Relaxed structures: Fm-3m Mg2Si(111) on C2/m MnPS3(001)

7 cells of Mg2Si(111) on 4 of MnPS3(001), with [12-3] along [1-10]; the film is strained by +1.9% and +1.9% in the plane and −0.7% along its normal. The learned potential PET-MAD placed the film on the substrate, for up to three pairs of terminations. DFT then relaxed up to 6 Å on each side of the interface, with the rest of the substrate held and the rest of the film rigid, and the same atoms of each slab alone.

The interface (98 Mg, 24 Mn, 24 P, 72 S and 49 Si atoms), relaxed in r2SCAN+rVV10:
267
Lattice="6.0274 -10.4383 0 12.0548 0 0 0 0 56" pbc="T T F"
S 6.046 -8.742 6.929
S 12.073 -8.742 6.929
S 9.059 -6.915 6.929
S 15.087 -6.915 6.929
S 6.121 -5.219 6.937
S 12.149 -5.219 6.937
S 3.032 -3.523 6.929
S 9.059 -3.523 6.929
S 6.046 -1.696 6.929
S 12.073 -1.696 6.929
S 3.108 0 6.937
S 9.135 0 6.937
P 8.082 -5.219 7.449
P 14.11 -5.219 7.449
P 5.069 0 7.449
P 11.096 0 7.449
Mn 8.08 -8.694 8.546
Mn 14.107 -8.694 8.546
Mn 5.066 -6.963 8.546
Mn 11.093 -6.963 8.546
Mn 5.066 -3.475 8.546
Mn 11.093 -3.475 8.546
Mn 2.052 -1.744 8.546
Mn 8.08 -1.744 8.546
P 8.077 -5.219 9.644
P 14.104 -5.219 9.644
P 5.063 0 9.644
P 11.091 0 9.644
S 10.114 -8.742 10.164
S 16.141 -8.742 10.164
S 7.1 -6.915 10.164
S 13.128 -6.915 10.164
S 4.011 -5.219 10.156
S 10.038 -5.219 10.156
S 7.1 -3.523 10.164
S 13.127 -3.523 10.164
S 4.086 -1.696 10.164
S 10.114 -1.696 10.164
S 0.997 0 10.156
S 7.024 0 10.156
S 8.033 -8.742 13.426
S 14.061 -8.742 13.426
S 5.019 -6.915 13.426
S 11.047 -6.915 13.426
S 8.109 -5.219 13.434
S 14.136 -5.219 13.434
S 5.019 -3.523 13.426
S 11.047 -3.523 13.426
S 2.006 -1.696 13.426
S 8.033 -1.696 13.426
S 5.095 0 13.434
S 11.123 0 13.434
P 4.043 -5.219 13.946
P 10.07 -5.219 13.946
P 1.029 0 13.946
P 7.056 0 13.946
Mn 10.067 -8.694 15.043
Mn 16.095 -8.694 15.043
Mn 7.054 -6.963 15.043
Mn 13.081 -6.963 15.043
Mn 7.054 -3.475 15.043
Mn 13.081 -3.475 15.043
Mn 4.04 -1.744 15.043
Mn 10.067 -1.744 15.043
P 4.037 -5.219 16.14
P 10.065 -5.219 16.14
P 1.023 0 16.14
P 7.051 0 16.14
S 6.074 -8.742 16.66
S 12.101 -8.742 16.66
S 9.088 -6.915 16.66
S 15.115 -6.915 16.66
S 5.998 -5.219 16.652
S 12.026 -5.219 16.652
S 3.06 -3.523 16.66
S 9.088 -3.523 16.66
S 6.074 -1.696 16.66
S 12.101 -1.696 16.66
S 2.985 0 16.652
S 9.012 0 16.652
S 13.084 -10.373 19.843
S 9.989 -8.784 19.848
S 7.024 -3.544 19.849
S 10.012 -1.632 19.838
S 16.016 -8.666 19.895
S 7.04 -6.927 19.865
S 4.082 -5.221 19.928
S 3.945 -1.76 19.88
S 1.015 -0.055 19.9
S 10.167 -5.201 20.098
S 12.998 -6.861 20.168
S 13.031 -3.561 20.173
P 15.047 -10.387 20.361
P 6.05 -5.237 20.395
P 2.99 -0.04 20.379
P 12.049 -5.202 20.93
Mn 6.026 -1.736 21.34
Mn 6.028 -8.707 21.402
Mn 11.972 -8.689 21.53
Mn 9.07 -6.988 21.495
Mn 9.057 -3.419 21.472
Mn 15.07 -6.93 21.59
Mn 3.046 -3.525 21.605
Mn 11.993 -1.735 21.551
P 15.017 -10.423 22.563
P 6.12 -5.251 22.603
P 3.013 -0.017 22.581
S 7.953 -1.662 23.008
S 4.984 -0.103 23.044
S 16.969 -10.326 23.139
S 8.001 -8.794 23.112
S 5.17 -6.99 23.126
S 8.068 -5.209 23.105
S 10.875 -3.199 23.145
S 13.992 -8.789 23.193
S 10.873 -7.139 23.18
S 14.342 -5.243 23.181
S 5.226 -3.524 23.182
S 2.082 -1.701 23.221
P 12.001 -5.189 23.295
Mg 9.976 -7.009 25.639
Mg 10.791 -2.48 25.634
Mg 5.62 -8.388 25.747
Mg 14.315 -5.43 25.713
Mg 13.385 -9.854 25.793
Mg 6.449 -3.911 25.804
Mg 2.994 -1.032 25.835
Si 7.365 -6.426 26.645
Si 11.681 -4.964 26.618
Si 10.797 -9.432 26.678
Si 15.13 -7.909 26.701
Si 3.902 -3.444 26.738
Si 8.222 -1.947 26.651
Si 0.45 -0.466 26.671
Mg 15.988 -10.412 27.549
Mg 8.221 -8.903 27.539
Mg 12.535 -7.406 27.549
Mg 9.108 -4.456 27.503
Mg 4.784 -5.929 27.582
Mg 13.358 -2.971 27.561
Mg 5.641 -1.446 27.564
Mg 10.795 -9.417 29.38
Mg 15.116 -7.929 29.392
Mg 7.362 -6.437 29.363
Mg 11.659 -4.954 29.377
Mg 3.906 -3.446 29.41
Mg 8.222 -1.967 29.366
Mg 0.466 -0.465 29.374
Si 15.967 -10.416 30.332
Si 8.219 -8.921 30.327
Si 12.525 -7.428 30.326
Si 4.781 -5.936 30.342
Si 9.086 -4.451 30.312
Si 13.373 -2.961 30.332
Si 5.641 -1.463 30.337
Mg 13.391 -9.915 31.212
Mg 5.642 -8.424 31.212
Mg 9.947 -6.933 31.212
Mg 14.252 -5.442 31.212
Mg 6.503 -3.95 31.212
Mg 10.808 -2.459 31.212
Mg 3.059 -0.968 31.212
Mg 15.976 -10.411 33.039
Mg 8.226 -8.92 33.039
Mg 12.531 -7.429 33.039
Mg 4.782 -5.938 33.039
Mg 9.087 -4.447 33.039
Mg 13.393 -2.955 33.039
Mg 5.643 -1.464 33.039
Si 13.393 -9.915 33.938
Si 5.643 -8.424 33.938
Si 9.948 -6.933 33.938
Si 14.254 -5.441 33.938
Si 6.504 -3.95 33.938
Si 10.809 -2.459 33.938
Si 3.06 -0.968 33.938
Mg 10.808 -9.418 34.836
Mg 15.114 -7.927 34.836
Mg 7.364 -6.436 34.836
Mg 11.669 -4.945 34.836
Mg 3.92 -3.453 34.836
Mg 8.225 -1.962 34.836
Mg 0.476 -0.471 34.836
Mg 13.393 -9.914 36.663
Mg 5.643 -8.423 36.663
Mg 9.948 -6.932 36.663
Mg 14.254 -5.441 36.663
Mg 6.504 -3.949 36.663
Mg 10.809 -2.458 36.663
Mg 3.06 -0.967 36.663
Si 10.809 -9.418 37.562
Si 15.115 -7.927 37.562
Si 7.365 -6.435 37.562
Si 11.671 -4.944 37.562
Si 3.921 -3.453 37.562
Si 8.226 -1.962 37.562
Si 0.477 -0.471 37.562
Mg 15.975 -10.412 38.459
Mg 8.225 -8.921 38.459
Mg 12.53 -7.43 38.459
Mg 4.781 -5.939 38.459
Mg 9.086 -4.447 38.459
Mg 13.391 -2.956 38.459
Mg 5.642 -1.465 38.459
Mg 10.809 -9.417 40.286
Mg 15.115 -7.926 40.286
Mg 7.365 -6.435 40.286
Mg 11.67 -4.944 40.286
Mg 3.921 -3.452 40.286
Mg 8.226 -1.961 40.286
Mg 0.477 -0.47 40.286
Si 15.976 -10.412 41.185
Si 8.226 -8.921 41.185
Si 12.532 -7.43 41.185
Si 4.782 -5.938 41.185
Si 9.087 -4.447 41.185
Si 13.393 -2.956 41.185
Si 5.643 -1.465 41.185
Mg 13.391 -9.915 42.083
Mg 5.642 -8.424 42.083
Mg 9.947 -6.933 42.083
Mg 14.252 -5.442 42.083
Mg 6.503 -3.95 42.083
Mg 10.808 -2.459 42.083
Mg 3.059 -0.968 42.083
Mg 15.976 -10.411 43.91
Mg 8.226 -8.92 43.91
Mg 12.531 -7.429 43.91
Mg 4.782 -5.938 43.91
Mg 9.087 -4.447 43.91
Mg 13.393 -2.955 43.91
Mg 5.643 -1.464 43.91
Si 13.393 -9.914 44.788
Si 5.644 -8.423 44.788
Si 9.949 -6.932 44.788
Si 14.254 -5.44 44.788
Si 6.505 -3.949 44.788
Si 10.81 -2.458 44.788
Si 3.06 -0.967 44.788
Mg 10.81 -9.418 45.709
Mg 15.115 -7.926 45.709
Mg 7.365 -6.435 45.709
Mg 11.671 -4.944 45.709
Mg 3.921 -3.453 45.709
Mg 8.226 -1.962 45.709
Mg 0.477 -0.47 45.709
Mg 13.394 -9.914 47.486
Mg 5.644 -8.423 47.486
Mg 9.95 -6.932 47.486
Mg 14.255 -5.441 47.486
Mg 6.506 -3.949 47.486
Mg 10.811 -2.458 47.486
Mg 3.061 -0.967 47.486
Si 10.809 -9.417 48.467
Si 15.115 -7.926 48.467
Si 7.365 -6.434 48.467
Si 11.67 -4.943 48.467
Si 3.921 -3.452 48.467
Si 8.226 -1.961 48.467
Si 0.477 -0.47 48.467
Mg 15.976 -10.411 49.09
Mg 8.226 -8.919 49.09
Mg 12.532 -7.428 49.09
Mg 4.782 -5.937 49.09
Mg 9.087 -4.446 49.09
Mg 13.393 -2.955 49.09
Mg 5.643 -1.464 49.09

The strained slab of Fm-3m Mg2Si(111) alone (98 Mg and 49 Si atoms), relaxed in r2SCAN+rVV10:
147
Lattice="6.0274 -10.4383 0 12.0548 0 0 0 0 38.4" pbc="T T F"
Mg 13.376 -9.911 7.665
Mg 5.626 -8.42 7.665
Mg 9.931 -6.928 7.665
Mg 14.237 -5.437 7.666
Mg 6.487 -3.945 7.665
Mg 10.792 -2.455 7.664
Mg 3.045 -0.963 7.664
Si 10.793 -9.413 8.299
Si 15.099 -7.924 8.299
Si 7.348 -6.432 8.3
Si 11.654 -4.942 8.3
Si 3.904 -3.451 8.3
Si 8.211 -1.958 8.299
Si 0.46 -0.467 8.299
Mg 15.962 -10.408 9.283
Mg 8.212 -8.916 9.283
Mg 12.518 -7.425 9.284
Mg 4.768 -5.934 9.284
Mg 9.073 -4.442 9.283
Mg 13.377 -2.951 9.284
Mg 5.628 -1.461 9.283
Mg 10.797 -9.412 11.06
Mg 15.102 -7.921 11.059
Mg 7.352 -6.43 11.06
Mg 11.658 -4.94 11.06
Mg 3.908 -3.448 11.06
Mg 8.213 -1.956 11.06
Mg 0.464 -0.465 11.06
Si 15.962 -10.406 11.983
Si 8.213 -8.915 11.983
Si 12.519 -7.424 11.984
Si 4.769 -5.933 11.984
Si 9.074 -4.441 11.982
Si 13.379 -2.951 11.983
Si 5.631 -1.46 11.983
Mg 13.379 -9.91 12.858
Mg 5.63 -8.418 12.858
Mg 9.935 -6.927 12.858
Mg 14.24 -5.436 12.858
Mg 6.491 -3.945 12.858
Mg 10.796 -2.454 12.858
Mg 3.046 -0.963 12.858
Mg 15.963 -10.406 14.685
Mg 8.214 -8.914 14.685
Mg 12.519 -7.423 14.685
Mg 4.77 -5.932 14.685
Mg 9.075 -4.441 14.685
Mg 13.38 -2.95 14.685
Mg 5.631 -1.458 14.685
Si 13.38 -9.909 15.585
Si 5.631 -8.418 15.585
Si 9.936 -6.927 15.585
Si 14.242 -5.436 15.585
Si 6.492 -3.945 15.585
Si 10.797 -2.453 15.585
Si 3.048 -0.962 15.585
Mg 10.796 -9.413 16.482
Mg 15.101 -7.921 16.482
Mg 7.352 -6.43 16.482
Mg 11.657 -4.939 16.482
Mg 3.908 -3.448 16.482
Mg 8.213 -1.957 16.482
Mg 0.463 -0.465 16.482
Mg 13.38 -9.909 18.309
Mg 5.631 -8.417 18.309
Mg 9.936 -6.926 18.309
Mg 14.241 -5.435 18.309
Mg 6.492 -3.944 18.309
Mg 10.797 -2.453 18.309
Mg 3.048 -0.961 18.309
Si 10.797 -9.412 19.208
Si 15.103 -7.921 19.208
Si 7.353 -6.43 19.208
Si 11.658 -4.939 19.208
Si 3.909 -3.447 19.208
Si 8.214 -1.956 19.208
Si 0.465 -0.465 19.208
Mg 15.962 -10.407 20.105
Mg 8.213 -8.915 20.105
Mg 12.518 -7.424 20.105
Mg 4.769 -5.933 20.105
Mg 9.074 -4.442 20.105
Mg 13.379 -2.951 20.105
Mg 5.63 -1.46 20.105
Mg 10.797 -9.412 21.932
Mg 15.102 -7.92 21.932
Mg 7.353 -6.429 21.932
Mg 11.658 -4.938 21.932
Mg 3.909 -3.447 21.932
Mg 8.214 -1.956 21.932
Mg 0.464 -0.464 21.932
Si 15.964 -10.406 22.831
Si 8.214 -8.915 22.831
Si 12.519 -7.424 22.831
Si 4.77 -5.933 22.831
Si 9.075 -4.442 22.831
Si 13.38 -2.95 22.831
Si 5.631 -1.459 22.831
Mg 13.379 -9.91 23.729
Mg 5.63 -8.418 23.729
Mg 9.935 -6.927 23.729
Mg 14.24 -5.436 23.729
Mg 6.491 -3.945 23.729
Mg 10.796 -2.454 23.729
Mg 3.046 -0.963 23.729
Mg 15.963 -10.406 25.556
Mg 8.214 -8.914 25.556
Mg 12.519 -7.423 25.556
Mg 4.77 -5.932 25.556
Mg 9.075 -4.441 25.556
Mg 13.38 -2.95 25.556
Mg 5.631 -1.458 25.556
Si 13.381 -9.908 26.434
Si 5.631 -8.417 26.434
Si 9.937 -6.926 26.434
Si 14.242 -5.435 26.434
Si 6.492 -3.944 26.434
Si 10.798 -2.452 26.434
Si 3.048 -0.961 26.434
Mg 10.797 -9.412 27.355
Mg 15.103 -7.921 27.355
Mg 7.353 -6.43 27.355
Mg 11.659 -4.938 27.355
Mg 3.909 -3.447 27.355
Mg 8.214 -1.956 27.355
Mg 0.465 -0.465 27.355
Mg 13.382 -9.909 29.132
Mg 5.632 -8.417 29.132
Mg 9.938 -6.926 29.132
Mg 14.243 -5.435 29.132
Mg 6.493 -3.944 29.132
Mg 10.799 -2.453 29.132
Mg 3.049 -0.961 29.132
Si 10.797 -9.411 30.113
Si 15.102 -7.92 30.113
Si 7.353 -6.429 30.113
Si 11.658 -4.938 30.113
Si 3.909 -3.446 30.113
Si 8.214 -1.955 30.113
Si 0.465 -0.464 30.113
Mg 15.964 -10.405 30.736
Mg 8.214 -8.914 30.736
Mg 12.519 -7.423 30.736
Mg 4.77 -5.931 30.736
Mg 9.075 -4.44 30.736
Mg 13.38 -2.949 30.736
Mg 5.631 -1.458 30.736
